Relaxed crystal structures

Sr3Nb2O7 (P42/mnm), relaxed in r2SCAN:
{"group": "P4_2/mnm", "cell": {"a": 5.694, "c": 20.693}, "sites": [["Sr", "4f", 0.2511, 0.2511, 0], ["Sr", "8j", 0.2588, 0.2588, 0.1864], ["Nb", "8j", 0.2511, 0.2511, 0.4023], ["O", "4g", 0.232, 0.768, 0], ["O", "8j", 0.2276, 0.2276, 0.3028], ["O", "8h", 0, 0.5, 0.0971], ["O", "4e", 0, 0, 0.1042], ["O", "4e", 0, 0, 0.41]]}
